Relaxed structures from a DFT study of interstitial O near the interface of amorphous Al2O3 on amorphous InGaZn4O7

They can include metastable forms and reference structures, such as a clean host or a free molecule. Learned potentials proposed many of the starting structures, and made any amorphous part.

A periodic cell (Al52Ga11In11O156Zn44, net moment 2 μB), relaxed in r2SCAN:
274
Lattice="11 0 0 0 11 0 0 0 25.5228" pbc="T T T"
Zn 0.723 1.453 0.101
Zn 3.363 4.339 0.216
Zn 2.384 6.872 0.217
Al 10.534 4.658 0.337
O 8.575 7.7 0.277
Ga 6.596 0.539 0.404
O 5.39 4.329 0.425
Zn 5.076 8.854 0.359
Zn 10.541 7.872 0.503
O 7.073 9.753 0.559
In 7.387 5.78 0.829
O 3.155 8.819 0.766
Zn 8.649 2.232 1.407
O 5.893 7.292 1.363
O 3.932 1.796 1.526
O 2.894 5.646 1.548
O 10.507 1.56 1.802
O 6.836 1.314 2.076
O 7.742 3.865 2.1
In 7.702 8.483 2.121
O 10.709 4.546 2.166
O 0.751 7.643 2.2
In 5.651 3.117 2.262
Zn 4.446 6.521 2.374
Zn 1.233 5.762 2.574
Zn 2.338 8.854 2.559
O 8.265 6.536 2.708
Zn 10.68 10.877 2.683
Ga 3.053 0.964 2.895
O 9.514 9.356 2.997
O 1.662 10.672 2.971
Zn 0.316 2.807 3.128
O 4.874 4.877 3.339
In 8.899 4.787 3.641
O 3.767 7.917 3.635
O 2.175 2.445 3.726
Zn 10.514 7.772 3.687
O 6.937 9.614 3.698
Zn 6.296 0.589 3.796
O 4.354 10.994 3.793
O 5.474 2.461 4.375
Zn 5.23 8.96 4.415
O 1.909 5.507 4.459
In 3.384 3.889 4.624
Ga 8.662 10.045 4.617
O 10.201 3.363 4.733
O 10.293 0.199 4.76
Zn 5.762 5.759 4.822
O 9.918 6.341 5.016
O 0.95 8.45 4.971
Zn 1.102 10.418 4.998
Zn 2.609 7.323 5.101
O 7.56 4.994 5.329
O 7.688 0.48 5.365
Zn 4.271 0.573 5.644
O 6.353 7.39 5.606
In 0.351 4.858 5.749
O 8.932 8.683 5.838
Zn 9.441 1.598 5.897
Ga 8.143 6.877 5.904
In 6.43 3.236 6.147
O 4.637 4.64 6.08
O 2.42 0.229 6.175
O 5.057 9.79 6.175
O 1.809 3.585 6.641
In 10.755 8.034 6.691
O 3.317 7.748 6.865
Zn 6.627 10.826 6.888
O 5.374 1.465 7.022
Zn 1.51 1.659 6.992
O 8.184 2.464 7.149
Zn 5.367 8.199 7.252
O 0.582 6.198 7.423
Zn 2.796 9.622 7.413
O 10.692 1.488 7.576
O 8.745 6.909 7.742
O 0.832 9.411 7.722
Zn 4.677 5.127 7.946
O 6.262 4.058 8.195
Zn 2.343 6.823 8.238
O 6.701 9.572 8.387
Ga 1.981 3.837 8.499
O 5.608 6.755 8.519
Zn 4.233 1.199 8.571
Zn 9.729 2.886 8.552
Zn 0.059 10.881 8.664
Zn 7.006 2.371 8.782
Zn 7.31 5.639 8.839
O 2.549 2.111 8.866
Zn 10.252 5.745 8.932
O 3.863 10.307 8.924
O 3.123 5.125 9.1
In 8.339 8.525 9.162
O 8.795 4.49 9.331
O 0.396 4.019 9.39
O 9.492 10.175 9.669
O 5.706 1.418 9.912
O 2.433 7.686 9.905
O 8.566 2.065 10.065
Zn 5.674 10.239 10.068
O 10.437 7.16 10.243
O 1.16 0 10.288
O 7.521 7.079 10.411
Zn 5.504 7.274 10.388
In 2.833 9.614 10.687
Ga 8.55 0.395 10.815
In 2.163 1.717 10.982
Ga 8.424 3.698 11.11
Ga 1.08 7.269 11.05
Zn 3.46 5.131 11.212
O 4.773 8.847 11.237
O 6.602 3.933 11.326
O 7.179 10.338 11.304
Ga 5.414 2.498 11.376
Zn 0.41 4.415 11.359
Zn 10.771 10.005 11.418
O 3.71 3.206 11.456
Zn 8.976 6.956 11.73
O 3.523 0.323 11.781
O 9.608 4.957 11.829
O 4.941 6.153 11.937
O 1.699 5.776 12.041
O 1.185 8.825 12.021
O 0.72 2.681 12.135
O 9.751 0.443 12.188
O 9.397 8.672 12.615
Zn 6.474 5.322 12.773
O 8.453 2.668 12.872
Zn 4.743 7.859 12.987
Zn 7.732 9.591 13.013
O 5.655 1.637 13.101
Ga 10.186 2.01 13.124
Al 4.141 0.543 13.393
O 8.015 6.256 13.597
Zn 0.002 8.59 13.679
Zn 9.681 5.3 13.794
O 3.015 7.552 13.869
Al 2.01 6.088 14.018
Ga 7.119 2.434 14.116
Zn 1.58 2.715 14.132
Zn 4.328 3.27 14.085
O 6.351 8.333 14.094
O 3.2 1.684 14.237
O 2.749 4.449 14.208
O 0.219 6.688 14.213
O 6.191 4.088 14.324
O 4.238 10.001 14.318
O 0.225 1.254 14.38
O 10.541 3.736 14.371
O 7.22 10.645 14.594
O 1.237 9.629 14.791
Al 2.86 8.942 14.939
Al 7.589 7.334 14.97
Al 5.79 9.781 15.259
Al 0.38 0.004 15.521
O 7.791 1.896 15.762
O 9.07 7.855 15.83
O 9.728 10.445 15.944
Al 8.134 0.191 15.976
O 4.365 5.721 16
O 1.823 6.022 15.958
Al 10.771 3.776 16.099
Al 2.968 4.465 16.132
Al 5.906 4.784 16.06
Al 0.194 6.737 16.053
O 1.514 3.257 16.231
O 4.606 3.251 16.16
O 6.871 6.369 16.233
O 5.351 0.176 16.549
O 10.105 5.426 16.551
O 3.189 8.478 16.595
O 6.362 8.896 16.689
O 0.976 0.503 17.013
O 7.391 4.143 16.966
Al 9.757 8.993 16.97
Al 4.858 1.792 17.135
O 0.359 8.22 17.07
O 9.866 2.84 17.208
Al 3.537 6.517 17.418
Al 1.65 1.98 17.502
Al 7.966 2.537 17.545
Al 8.535 5.378 17.502
O 7.75 0.006 17.72
Al 6.455 7.468 17.806
O 3.076 4.758 17.906
Al 1.945 8.727 17.866
O 3.306 1.527 17.953
Al 6.09 10.251 17.981
O 6.175 2.332 18.252
O 5.055 6.563 18.436
O 7.799 6.587 18.576
O 2.433 7.234 18.613
O 9.513 9.44 18.673
O 1.115 2.935 18.88
O 2.22 10.1 18.923
O 9.189 4.553 19.024
O 8.817 1.891 19.085
Al 10.229 3.065 19.075
O 6.051 8.819 19.078
O 5.095 0.112 19.33
Al 8.956 0.135 19.261
Al 3.339 0.403 19.347
Al 2.538 4.185 19.455
Al 5.709 3.056 19.794
O 3.898 3.062 20.074
O 6.483 4.64 20.07
O 1.189 5.287 20.057
Al 8.255 5.579 20.135
Al 5.252 5.908 20.076
Al 10.05 8.493 20.058
O 0.777 8.441 20.209
O 10.694 0.258 20.314
Al 2.084 6.959 20.33
O 9.433 6.944 20.423
Al 1.215 10.182 20.533
O 3.631 5.553 20.613
Al 5.106 8.613 20.56
O 7.755 10.83 20.567
Al 6.098 0.335 20.873
O 10.555 3.051 20.893
O 3.391 8.292 20.937
O 2.52 0.445 20.951
O 5.755 2.008 21.22
O 5.948 7.133 21.181
Al 0.631 4.336 21.404
O 9.466 9.132 21.615
Al 10.696 1.483 21.689
O 5.337 9.954 21.658
Al 4.026 2.64 21.892
O 2.292 3.706 22.042
O 8.52 5.46 21.973
O 1.927 6.631 22.12
Al 9.128 7.24 22.157
Al 8.423 10.471 22.235
O 9.195 1.113 22.514
Al 3.34 5.322 22.52
O 0.933 10.1 22.466
Al 3.052 8.032 22.716
Al 2.268 0.372 22.821
O 4.648 4.047 22.835
O 0.96 1.711 22.958
O 0.146 4.746 23.023
O 6.842 0.253 23.063
O 3.859 1.249 23.079
Al 6.045 7.105 23.072
O 7.757 7.683 23.135
O 4.287 6.796 23.152
O 10.516 7.47 23.235
O 7.388 3.281 23.434
Al 10.638 9.269 23.445
O 3.345 9.733 23.419
Al 5.138 10.357 23.409
Al 8.198 4.832 23.54
Al 7.899 1.629 23.587
Al 0.872 6.336 23.634
Al 1.429 3.453 23.773
O 8.979 9.867 23.883
Al 5.816 3.907 24.142
O 2.38 5.186 24.144
O 6.605 5.599 24.055
O 5.869 8.728 24.067
O 1.967 7.854 24.178
Al 7.754 8.798 24.593
O 2.712 2.804 24.898
Al 2.134 9.523 24.948
O 5.468 2.323 25.007
O 2.201 0.33 25.058
Al 3.784 1.423 25.155
O 0.219 3.229 25.162
O 8.917 4.858 25.168
O 0.315 9.468 25.152
O 4.961 10.974 25.158
O 8.136 1.372 25.289
O 0.36 6.155 25.447

A periodic cell (Al52Ga11In11O156Zn44, charge -2), relaxed in r2SCAN:
274
Lattice="11 0 0 0 11 0 0 0 25.5228" pbc="T T T"
Al 3.646 1.352 0.059
O 8.601 7.707 0.138
Zn 4.807 7.93 0.145
Zn 0.598 1.381 0.158
O 5.52 3.713 0.191
Al 10.617 4.6 0.317
Zn 2.128 6.889 0.37
Ga 6.702 0.508 0.487
Zn 3.445 4.285 0.501
Zn 10.511 7.917 0.47
O 7.284 9.828 0.524
In 7.589 5.829 0.684
O 3.805 6.181 0.726
O 3.179 8.895 0.761
Zn 8.698 2.321 1.403
O 6.178 7.235 1.483
O 10.54 1.624 1.815
O 3.971 1.749 1.759
O 7.803 4.021 2.029
O 6.981 1.342 2.105
O 10.635 4.539 2.095
O 0.943 7.521 2.106
In 7.791 8.526 2.081
In 5.806 3.161 2.243
O 2.355 4.083 2.255
Zn 4.573 6.599 2.44
Zn 1.307 5.66 2.603
Zn 2.444 8.863 2.567
O 8.79 6.704 2.658
Zn 10.748 10.975 2.775
O 9.613 9.408 2.935
Zn 0.634 2.96 2.982
O 1.716 10.626 3.033
Ga 3.107 0.892 3.142
O 4.984 4.909 3.231
Zn 10.47 7.669 3.516
In 9.005 4.818 3.615
O 3.83 7.919 3.665
O 7.018 9.614 3.664
Zn 6.366 0.626 3.851
O 4.464 10.938 3.91
O 2.181 2.171 4.219
O 5.654 2.496 4.287
In 3.357 3.963 4.302
Zn 5.347 8.947 4.444
O 1.903 5.573 4.537
O 10.345 3.382 4.649
Ga 8.716 10.03 4.595
O 10.357 0.175 4.784
Zn 5.776 5.695 4.829
O 0.908 8.366 4.864
Zn 1.113 10.284 5.044
O 9.949 6.321 5.114
Zn 2.619 7.333 5.114
O 7.604 4.982 5.251
O 7.753 0.455 5.369
O 6.37 7.342 5.558
Zn 4.282 0.404 5.791
In 0.373 4.857 5.805
O 8.924 8.668 5.823
Zn 9.465 1.617 5.857
Ga 8.156 6.854 5.887
O 4.572 4.589 5.954
In 6.442 3.207 6.114
O 2.411 0.117 6.234
O 5.193 9.716 6.229
Zn 1.438 1.769 6.291
In 10.755 7.973 6.616
O 1.792 3.611 6.713
O 3.258 7.741 6.881
Zn 6.734 10.785 6.908
O 5.427 1.43 7.021
O 8.237 2.497 7.123
Zn 5.327 8.104 7.23
O 10.833 1.542 7.464
O 0.565 6.194 7.487
Zn 2.727 9.571 7.517
O 8.712 6.886 7.736
O 0.759 9.371 7.698
Zn 4.62 5.075 7.847
O 6.224 4.04 8.125
Zn 2.34 6.758 8.254
Zn 4.252 1.177 8.549
Zn 9.755 2.868 8.481
Ga 1.961 3.715 8.537
O 5.557 6.71 8.515
O 6.845 9.676 8.478
Zn 0.15 10.969 8.573
Zn 7.014 2.369 8.736
Zn 7.283 5.63 8.77
Zn 10.24 5.724 8.941
O 3.897 10.283 8.925
O 2.729 2.174 9.098
O 3.104 5.071 9.102
In 8.425 8.524 9.135
O 8.776 4.489 9.306
O 0.379 3.967 9.43
O 9.578 10.19 9.67
O 5.733 1.413 9.915
O 2.45 7.684 9.905
O 8.609 2.058 10.034
Zn 5.747 10.245 10.069
O 1.225 0.002 10.248
O 10.444 7.15 10.255
O 7.537 7.112 10.399
Zn 5.535 7.289 10.36
In 2.885 9.614 10.684
Ga 8.596 0.391 10.795
Ga 1.095 7.269 11.043
In 2.198 1.708 11.057
Ga 8.451 3.695 11.052
Zn 3.489 5.125 11.135
O 4.809 8.853 11.248
O 6.637 3.91 11.323
Zn 10.834 10.023 11.335
Ga 5.465 2.465 11.379
Zn 0.427 4.405 11.362
O 7.2 10.422 11.375
O 3.803 3.238 11.697
Zn 8.973 6.961 11.715
O 3.528 0.305 11.84
O 9.618 4.946 11.822
O 4.949 6.146 11.919
O 1.712 5.774 12.042
O 1.194 8.826 12.022
O 9.817 0.438 12.167
O 0.754 2.686 12.192
Zn 6.481 5.309 12.734
O 9.384 8.645 12.653
O 8.464 2.652 12.872
Zn 4.744 7.84 12.962
Zn 7.745 9.599 13.019
O 5.679 1.604 13.123
Ga 10.19 1.996 13.12
Al 4.16 0.547 13.437
O 8.001 6.232 13.6
Zn 0.009 8.601 13.655
Zn 9.671 5.29 13.77
Zn 4.274 3.325 13.879
O 3.013 7.543 13.865
Al 2.001 6.084 14.004
Ga 7.115 2.441 14.101
O 6.328 8.316 14.112
Zn 1.576 2.689 14.168
O 2.703 4.447 14.236
O 0.222 6.685 14.222
O 3.216 1.688 14.283
O 6.168 4.083 14.299
O 4.229 9.995 14.349
O 0.195 1.262 14.423
O 10.524 3.748 14.395
O 7.207 10.619 14.62
O 1.233 9.631 14.81
Al 2.855 8.929 14.932
Al 7.568 7.309 14.958
Al 5.782 9.752 15.266
Al 0.365 10.999 15.542
O 7.789 1.893 15.756
O 9.03 7.836 15.835
Al 8.12 0.188 15.979
Al 5.878 4.767 16.027
O 4.344 5.708 15.995
O 1.826 6.026 15.991
Al 0.191 6.721 16.049
O 9.711 10.434 15.952
O 4.586 3.259 16.132
Al 10.754 3.787 16.112
Al 2.981 4.425 16.127
O 6.831 6.366 16.231
O 1.49 3.257 16.253
O 5.317 0.165 16.567
O 10.096 5.434 16.588
O 3.17 8.436 16.584
O 6.34 8.9 16.716
O 0.924 0.524 17.043
O 7.381 4.149 16.954
Al 9.723 8.973 16.957
Al 4.827 1.799 17.085
O 0.327 8.208 17.058
O 9.845 2.864 17.231
Al 3.483 6.492 17.388
Al 1.617 1.993 17.523
Al 7.95 2.539 17.522
Al 8.509 5.389 17.51
O 7.726 0.015 17.723
Al 6.396 7.464 17.803
Al 1.917 8.675 17.838
O 3.286 1.539 17.941
O 3.059 4.723 17.92
Al 6.066 10.259 18.002
O 6.152 2.332 18.199
O 4.998 6.562 18.427
O 7.763 6.613 18.57
O 2.401 7.2 18.611
O 9.469 9.432 18.655
O 2.217 10.058 18.847
O 1.082 2.933 18.911
O 8.777 1.902 19.084
Al 10.186 3.078 19.093
O 9.134 4.569 19.064
O 5.973 8.823 19.091
Al 8.926 0.141 19.248
Al 3.326 0.363 19.278
O 5.081 0.13 19.373
Al 2.498 4.185 19.483
Al 5.718 3.082 19.721
O 6.426 4.683 20.024
Al 10.001 8.48 20.031
O 3.92 3.096 20.099
O 1.119 5.287 20.054
Al 8.165 5.624 20.137
Al 5.167 5.925 20.072
O 0.728 8.423 20.124
O 10.668 0.263 20.267
Al 2.021 6.955 20.323
O 9.379 6.95 20.444
Al 1.173 10.153 20.439
O 3.547 5.577 20.632
Al 5.032 8.644 20.585
O 7.734 10.822 20.553
O 2.438 0.425 20.817
Al 6.092 0.344 20.94
O 10.52 3.037 20.924
O 3.297 8.344 20.959
O 5.88 2.077 21.163
O 5.843 7.145 21.179
Al 0.552 4.371 21.425
O 9.475 9.167 21.578
Al 10.741 1.448 21.678
O 5.298 9.955 21.712
Al 4.222 2.649 21.862
O 2.17 3.756 22.041
O 8.28 5.588 21.997
O 1.81 6.656 22.113
Al 9.011 7.325 22.158
Al 8.42 10.487 22.214
O 0.936 10.069 22.374
O 9.215 1.149 22.499
Al 3.255 5.344 22.55
Al 2.342 0.334 22.625
Al 2.938 8.083 22.736
O 3.934 1.179 22.803
O 4.673 4.099 22.826
O 1.053 1.63 22.948
O 10.699 4.863 22.904
O 6.84 0.312 22.986
O 7.616 7.946 23.004
O 4.192 6.858 23.148
Al 5.978 7.196 23.077
O 10.416 7.507 23.248
Al 8.877 4.609 23.3
O 7.49 3.396 23.362
Al 10.639 9.299 23.415
Al 7.882 1.687 23.534
O 3.263 9.835 23.477
Al 5.074 10.5 23.463
Al 0.783 6.358 23.628
Al 1.67 3.311 23.816
O 8.996 9.934 23.849
Al 5.961 4.193 24.066
O 2.17 5.108 24.059
O 6.473 5.866 24.244
O 1.893 7.884 24.198
O 5.745 8.803 24.181
Al 7.728 8.886 24.57
O 3.006 2.791 24.863
Al 2.118 9.564 25.019
O 5.089 0.44 25.08
O 0.344 3.198 25.066
O 9.032 4.766 25.067
O 0.289 9.536 25.131
O 8.06 1.537 25.249
O 2.182 0.345 25.393
O 0.305 6.164 25.417

A periodic cell (Al52Ga11In11O156Zn44, charge -2), relaxed in r2SCAN:
274
Lattice="11 0 0 0 11 0 0 0 25.5228" pbc="T T T"
Zn 0.726 1.443 0.1
Zn 3.428 4.349 0.207
Zn 2.342 6.882 0.247
Ga 6.538 0.626 0.313
Al 10.519 4.656 0.335
O 8.549 7.707 0.261
Zn 5.051 8.912 0.372
O 5.451 4.475 0.487
Zn 10.504 7.858 0.508
O 7.101 9.825 0.512
In 7.302 5.779 0.814
O 3.097 8.802 0.766
Zn 8.639 2.202 1.393
O 5.859 7.387 1.368
O 3.924 1.799 1.497
O 2.882 5.632 1.546
O 10.522 1.556 1.793
O 6.817 1.315 2.043
O 7.772 3.829 2.108
In 7.666 8.512 2.084
In 5.657 3.131 2.19
O 10.703 4.553 2.162
O 0.727 7.628 2.194
Zn 4.442 6.533 2.343
Zn 1.23 5.75 2.577
Zn 2.309 8.857 2.563
O 8.194 6.53 2.686
Zn 10.655 10.88 2.688
Ga 3.053 0.972 2.868
O 9.492 9.355 2.989
O 1.65 10.684 2.955
Zn 0.318 2.812 3.115
O 4.896 4.907 3.318
In 8.891 4.796 3.616
O 3.742 7.921 3.622
O 2.177 2.451 3.711
Zn 10.499 7.788 3.682
O 6.914 9.595 3.69
Zn 6.288 0.596 3.753
O 4.346 10.995 3.766
O 5.414 2.493 4.366
O 1.914 5.487 4.449
Zn 5.185 9.002 4.399
In 3.439 3.881 4.576
Ga 8.627 10.044 4.611
O 10.208 3.371 4.718
O 10.278 0.195 4.755
Zn 5.782 5.777 4.794
O 9.919 6.349 4.995
O 0.95 8.466 4.95
Zn 1.099 10.439 4.976
Zn 2.602 7.299 5.083
O 7.646 0.477 5.334
O 7.573 4.995 5.327
Zn 4.268 0.609 5.611
O 6.376 7.396 5.594
In 0.355 4.856 5.737
O 8.942 8.691 5.843
Zn 9.427 1.611 5.873
Ga 8.155 6.876 5.893
In 6.422 3.252 6.148
O 4.632 4.68 6.065
O 2.414 0.247 6.157
O 4.986 9.788 6.187
O 1.79 3.585 6.661
In 10.778 8.053 6.678
O 3.283 7.703 6.844
Zn 6.591 10.821 6.858
O 5.365 1.48 7.014
Zn 1.495 1.664 6.981
O 8.192 2.481 7.132
Zn 5.355 8.152 7.201
Zn 2.872 9.618 7.348
O 0.564 6.198 7.417
O 10.697 1.469 7.598
O 8.744 6.903 7.738
O 0.882 9.384 7.743
Zn 4.668 5.155 7.932
O 6.229 4.052 8.2
Zn 2.325 6.835 8.244
O 6.736 9.653 8.398
Zn 9.697 2.878 8.518
Ga 1.973 3.839 8.506
O 5.605 6.776 8.535
Zn 4.23 1.2 8.553
Zn 0.084 10.862 8.656
Zn 6.99 2.363 8.757
Zn 7.295 5.634 8.813
O 2.557 2.121 8.889
Zn 10.243 5.742 8.922
O 3.858 10.315 8.92
O 3.117 5.124 9.112
In 8.314 8.534 9.114
O 8.788 4.489 9.333
O 0.393 4.021 9.404
O 9.514 10.144 9.683
O 5.693 1.416 9.915
O 2.465 7.663 9.929
O 8.561 2.058 10.064
Zn 5.688 10.253 10.058
O 10.474 7.125 10.264
O 1.169 10.992 10.297
O 7.538 7.107 10.417
Zn 5.52 7.296 10.388
In 2.845 9.615 10.665
Ga 8.562 0.383 10.803
In 2.169 1.715 10.981
Ga 8.43 3.696 11.09
Ga 1.11 7.252 11.068
Zn 3.481 5.134 11.184
O 4.778 8.862 11.25
O 7.174 10.375 11.338
Ga 5.421 2.49 11.375
O 6.613 3.92 11.351
Zn 0.411 4.417 11.356
Zn 10.777 9.977 11.399
O 3.722 3.208 11.505
Zn 8.995 6.96 11.711
O 3.514 0.321 11.797
O 9.608 4.948 11.839
O 4.95 6.152 11.943
O 1.196 8.814 12.031
O 0.73 2.68 12.145
O 1.716 5.76 12.068
O 9.771 0.429 12.176
O 9.403 8.657 12.637
Zn 6.483 5.322 12.772
O 8.469 2.661 12.886
Zn 4.743 7.862 12.975
Zn 7.736 9.587 13.009
O 5.653 1.636 13.118
Ga 10.194 1.99 13.107
Al 4.138 0.54 13.401
O 8.018 6.247 13.612
Zn 0.017 8.583 13.679
Zn 9.685 5.298 13.793
O 3.027 7.544 13.888
Al 2.026 6.077 14.023
Ga 7.127 2.429 14.117
Zn 1.58 2.716 14.131
Zn 4.33 3.263 14.056
O 6.348 8.328 14.103
O 2.759 4.439 14.229
O 0.241 6.686 14.237
O 3.196 1.676 14.255
O 6.197 4.081 14.328
O 4.241 10.001 14.333
O 0.214 1.261 14.396
O 10.57 3.755 14.383
O 7.226 10.634 14.606
O 1.245 9.631 14.795
Al 2.866 8.939 14.948
Al 7.587 7.33 14.973
Al 5.795 9.773 15.267
Al 0.385 0.003 15.523
O 7.797 1.888 15.769
O 9.056 7.855 15.842
O 9.736 10.44 15.948
Al 8.139 0.183 15.983
O 4.374 5.703 16.012
O 1.849 6.009 15.984
Al 10.788 3.777 16.108
Al 2.99 4.436 16.143
Al 5.915 4.773 16.057
Al 0.224 6.724 16.069
O 1.525 3.245 16.245
O 4.614 3.236 16.158
O 6.867 6.365 16.238
O 5.356 0.169 16.561
O 10.123 5.428 16.574
O 3.189 8.477 16.604
O 6.354 8.888 16.7
O 0.982 0.496 17.017
O 7.406 4.14 16.961
Al 9.762 8.986 16.968
Al 4.864 1.784 17.143
O 0.366 8.215 17.071
O 9.876 2.838 17.21
Al 3.531 6.49 17.423
Al 1.66 1.968 17.513
Al 7.977 2.535 17.546
Al 8.544 5.374 17.51
O 7.755 10.99 17.724
Al 6.45 7.459 17.811
O 3.094 4.726 17.922
Al 1.952 8.718 17.882
O 3.314 1.515 17.963
Al 6.092 10.247 18
O 6.186 2.328 18.25
O 5.053 6.55 18.442
O 7.797 6.577 18.582
O 2.426 7.21 18.611
O 9.519 9.428 18.669
O 1.122 2.914 18.891
O 2.232 10.094 18.928
O 9.188 4.538 19.025
O 8.823 1.881 19.079
Al 10.239 3.054 19.081
O 6.046 8.807 19.082
Al 8.962 0.124 19.268
O 5.106 0.116 19.352
Al 3.347 0.4 19.372
Al 2.567 4.166 19.486
Al 5.726 3.03 19.805
Al 10.053 8.472 20.049
O 3.918 3.021 20.094
O 6.492 4.62 20.064
O 1.199 5.264 20.057
Al 8.26 5.563 20.145
Al 5.261 5.886 20.079
O 0.783 8.436 20.198
O 10.684 0.257 20.306
Al 2.086 6.937 20.332
O 9.453 6.918 20.414
Al 1.206 10.182 20.54
O 3.646 5.511 20.614
Al 5.107 8.584 20.565
O 7.752 10.811 20.556
Al 6.108 0.315 20.925
O 10.556 3.046 20.893
O 3.393 8.252 20.924
O 2.499 0.434 20.957
O 5.791 2.001 21.236
O 5.956 7.109 21.176
Al 0.648 4.318 21.415
O 9.452 9.113 21.585
Al 10.685 1.479 21.698
O 5.316 9.925 21.656
Al 4.068 2.62 21.929
O 2.313 3.697 22.041
O 8.52 5.455 21.973
O 1.929 6.605 22.111
Al 9.124 7.235 22.151
Al 8.43 10.457 22.227
O 9.173 1.109 22.492
Al 3.362 5.288 22.546
O 0.9 10.107 22.461
Al 3.05 7.998 22.712
Al 2.247 0.369 22.852
O 4.666 4.011 22.9
O 6.838 0.215 23.031
O 0.951 1.725 22.953
O 0.155 4.732 23.026
O 3.868 1.197 23.051
O 4.29 6.774 23.136
Al 6.05 7.082 23.087
O 7.756 7.688 23.122
O 10.521 7.46 23.213
O 7.404 3.279 23.434
O 3.318 9.695 23.392
Al 5.104 10.314 23.416
Al 8.178 4.832 23.547
Al 10.64 9.252 23.456
Al 7.872 1.62 23.587
Al 0.875 6.323 23.635
Al 1.46 3.456 23.793
O 8.99 9.854 23.86
O 6.602 5.587 24.045
O 2.38 5.179 24.148
O 5.857 8.698 24.059
O 1.956 7.833 24.166
Al 5.828 3.813 24.258
Al 7.735 8.82 24.587
O 2.787 2.807 24.859
Al 2.123 9.51 24.935
O 2.177 0.328 24.974
O 5.569 2.172 24.96
Al 3.867 1.423 25.108
O 0.271 3.243 25.189
O 8.905 4.865 25.172
O 0.307 9.445 25.154
O 4.882 10.854 25.175
O 8.204 1.344 25.266
O 0.344 6.154 25.438
